Relaxed surfaces of CaCl2 (Fm-3m)

Miller indices refer to the conventional cell with roughly a = 6.7 Å. A slab's termination, or an adsorbate's site, needn't be the most stable one. Unless it was free, the lattice is the bulk crystal's, which may come from another functional.

A (211) slab (10 Ca and 20 Cl atoms), relaxed in r2SCAN with the first 12 atoms held:
30
Lattice="4.7382 0 0 0 11.6061 0 0 0 30.0657" pbc="T T F"
Ca 2.369 0 12.981
Cl 2.369 2.902 12.981
Cl 2.369 8.705 12.981
Cl 0 4.836 14.349
Ca 0 7.737 14.349
Cl 0 10.639 14.349
Cl 2.369 0.967 15.717
Ca 2.369 3.869 15.717
Cl 2.369 6.77 15.717
Ca 0 0 17.085
Cl 0 2.902 17.085
Cl 0 8.705 17.085
Cl 2.369 0.356 7.53
Cl 0 8.443 8.73
Ca 0 11.229 8.773
Cl 2.369 4.807 10.149
Ca 2.369 7.683 10.272
Cl 2.369 10.466 10.401
Cl 0 1.166 11.238
Ca 0 3.976 11.627
Cl 0 6.785 11.651
Cl 2.369 4.821 18.414
Ca 2.369 7.63 18.439
Cl 2.369 10.44 18.827
Cl 0 1.14 19.664
Ca 0 3.923 19.794
Cl 0 6.799 19.917
Ca 2.369 0.377 21.293
Cl 2.369 3.163 21.336
Cl 0 11.25 22.536
